Relaxed structures: Fm-3m Au(111) on P3121 GaPO4(10-12)

10 cells of Au(111) on 1 of GaPO4(10-12), with [1-21] along [1-210]; the film is strained by −3.8% and −4.7% in the plane and +5.6% along its normal. The learned potential PET-MAD placed the film on the substrate, for up to three pairs of terminations. DFT then relaxed up to 6 Å on each side of the interface, with the rest of the substrate held and the rest of the film rigid, and the same atoms of each slab alone.

The interface (Au50Ga18O72P18), relaxed in r2SCAN+rVV10:
158
Lattice="4.8423 0 0 0 13.858 0 0 0 46.08" pbc="T T F"
O 4.545 3.395 6.871
O 3.987 0.604 7.998
O 1.042 12.638 7.981
P 3.883 3.861 8.086
O 4.039 5.474 8.194
O 2.362 3.64 8.271
O 3.94 10.271 8.536
P 0.245 13.81 8.687
Ga 0.553 11.266 9.032
O 1.285 0.82 9.416
Ga 1.339 2.66 9.375
O 4.514 3.381 9.448
Ga 3.363 6.279 9.574
O 3.338 8.084 9.563
P 3.199 9.589 9.688
O 1.724 10.024 9.708
O 4.498 12.77 9.911
O 1.719 5.833 10.215
O 3.863 10.054 11.013
O 1.839 2.99 11.147
O 4.416 5.927 11.44
Ga 3.556 13.248 11.43
O 3.6 1.192 11.519
P 1.1 6.368 11.494
O 1.146 7.889 11.496
O 1.867 12.585 11.697
P 2.663 2.225 12.161
Ga 0.152 9.248 12.209
O 1.787 5.778 12.726
O 4.468 12.459 12.825
O 3.561 3.264 12.883
Ga 3.517 5.095 12.902
O 1.246 10.503 12.894
P 1.093 12.027 12.906
O 1.773 1.484 13.182
O 4.077 8.337 13.48
O 1.656 12.543 14.233
O 4.194 5.538 14.531
Ga 1.096 1.927 14.811
O 1.139 3.758 14.83
P 3.514 8.853 14.807
O 3.668 10.377 14.819
O 2.047 8.421 14.888
O 4.245 1.305 15.038
P 0.236 4.78 15.526
Ga 2.65 11.709 15.526
O 4.245 8.256 16.014
P 3.514 0.708 16.245
O 2.047 1.139 16.163
O 1.139 5.802 16.221
Ga 1.096 7.633 16.24
O 3.668 13.041 16.232
O 4.194 4.022 16.521
O 1.656 10.875 16.818
O 4.077 1.223 17.572
O 1.773 8.076 17.869
Ga 3.517 4.465 18.15
P 1.093 11.391 18.145
O 3.561 6.296 18.169
O 4.468 10.96 18.227
O 1.246 12.915 18.158
O 1.823 3.843 18.376
Ga 0.229 0.389 18.864
P 2.657 7.318 18.864
O 1.823 10.794 19.352
O 4.468 3.677 19.502
O 1.246 1.721 19.571
P 1.093 3.246 19.583
O 3.561 8.34 19.56
Ga 3.517 10.171 19.578
O 1.773 6.56 19.859
O 4.077 13.413 20.156
O 1.656 3.761 20.91
O 4.194 10.614 21.207
P 3.514 0.071 21.483
O 3.668 1.595 21.496
Ga 1.096 7.004 21.488
O 1.139 8.834 21.507
O 2.039 13.527 21.578
O 4.221 6.363 21.686
Ga 2.565 2.827 22.204
P 0.253 9.889 22.22
O 4.259 13.335 22.68
O 3.66 4.181 22.799
O 1.188 10.924 22.843
P 3.569 5.684 22.889
O 2.036 6.144 22.951
Ga 1.116 12.746 22.979
O 4.234 9.153 23.232
O 1.457 2.175 23.475
O 4.19 6.158 24.204
O 1.908 8.699 24.512
O 1.824 13.219 24.548
Ga 1.06 5.802 24.759
P 1.114 2.634 24.913
Ga 3.49 9.617 24.874
O 1.553 4.125 25.022
O 3.534 11.413 24.954
O 4.456 2.475 25.134
P 2.717 12.555 25.631
P 1.31 8.422 25.916
O 1.858 1.867 25.984
O 4.664 8.74 25.99
O 3.789 13.595 26.037
O 1.459 6.864 26.128
Ga 3.609 1.501 26.529
O 1.855 12.075 26.765
O 2.176 9.19 26.874
Au 4.419 2.197 28.754
Au 1.992 3.588 28.878
Au 4.411 4.952 28.882
Au 2.019 0.837 29.031
Au 1.997 6.303 29.037
Au 2.041 11.9 29.012
Au 4.459 13.286 29.042
Au 4.422 7.69 29.102
Au 4.449 10.495 29.118
Au 2.009 9.081 29.163
Au 0.319 3.531 31.407
Au 0.326 0.81 31.516
Au 2.748 2.177 31.548
Au 2.747 4.91 31.539
Au 2.74 10.503 31.543
Au 0.332 11.892 31.547
Au 2.746 13.27 31.521
Au 0.323 6.286 31.569
Au 2.741 7.695 31.575
Au 0.326 9.088 31.581
Au 3.541 0.781 34.026
Au 1.12 2.167 34.026
Au 3.541 3.552 34.026
Au 1.12 4.938 34.026
Au 3.541 6.324 34.026
Au 1.12 7.71 34.026
Au 3.541 9.096 34.026
Au 1.12 10.481 34.026
Au 3.541 11.867 34.026
Au 1.12 13.253 34.026
Au 1.926 0.774 36.548
Au 4.347 2.16 36.548
Au 1.926 3.546 36.548
Au 4.347 4.932 36.548
Au 1.926 6.318 36.548
Au 4.347 7.703 36.548
Au 1.926 9.089 36.548
Au 4.347 10.475 36.548
Au 1.926 11.861 36.548
Au 4.347 13.247 36.548
Au 0.31 0.775 39.133
Au 2.731 2.161 39.133
Au 0.31 3.547 39.133
Au 2.731 4.933 39.133
Au 0.31 6.319 39.133
Au 2.731 7.704 39.133
Au 0.31 9.09 39.133
Au 2.731 10.476 39.133
Au 0.31 11.862 39.133
Au 2.731 13.248 39.133

The strained slab of Fm-3m Au(111) alone (Au50), relaxed in r2SCAN+rVV10:
50
Lattice="4.8423 0 0 0 13.858 0 0 0 24" pbc="T T F"
Au 1.932 0.75 6.93
Au 4.353 2.136 6.933
Au 1.932 3.522 6.927
Au 4.353 4.907 6.929
Au 1.932 6.293 6.931
Au 4.353 7.679 6.932
Au 1.932 9.065 6.929
Au 4.353 10.451 6.929
Au 1.931 11.837 6.93
Au 4.353 13.222 6.93
Au 0.303 0.759 9.514
Au 2.724 2.145 9.514
Au 0.303 3.531 9.512
Au 2.724 4.916 9.514
Au 0.303 6.302 9.514
Au 2.724 7.687 9.513
Au 0.303 9.074 9.514
Au 2.724 10.459 9.514
Au 0.303 11.845 9.514
Au 2.724 13.231 9.514
Au 3.529 0.77 12.009
Au 1.107 2.156 12.009
Au 3.529 3.542 12.009
Au 1.107 4.927 12.009
Au 3.529 6.313 12.009
Au 1.107 7.699 12.009
Au 3.529 9.085 12.009
Au 1.107 10.471 12.009
Au 3.529 11.856 12.009
Au 1.107 13.242 12.009
Au 1.913 0.764 14.531
Au 4.334 2.15 14.531
Au 1.913 3.535 14.531
Au 4.334 4.921 14.531
Au 1.913 6.307 14.531
Au 4.334 7.693 14.531
Au 1.913 9.079 14.531
Au 4.334 10.464 14.531
Au 1.913 11.85 14.531
Au 4.334 13.236 14.531
Au 0.297 0.765 17.116
Au 2.719 2.15 17.116
Au 0.297 3.536 17.116
Au 2.719 4.922 17.116
Au 0.297 6.308 17.116
Au 2.719 7.694 17.116
Au 0.297 9.079 17.116
Au 2.719 10.465 17.116
Au 0.297 11.851 17.116
Au 2.719 13.237 17.116
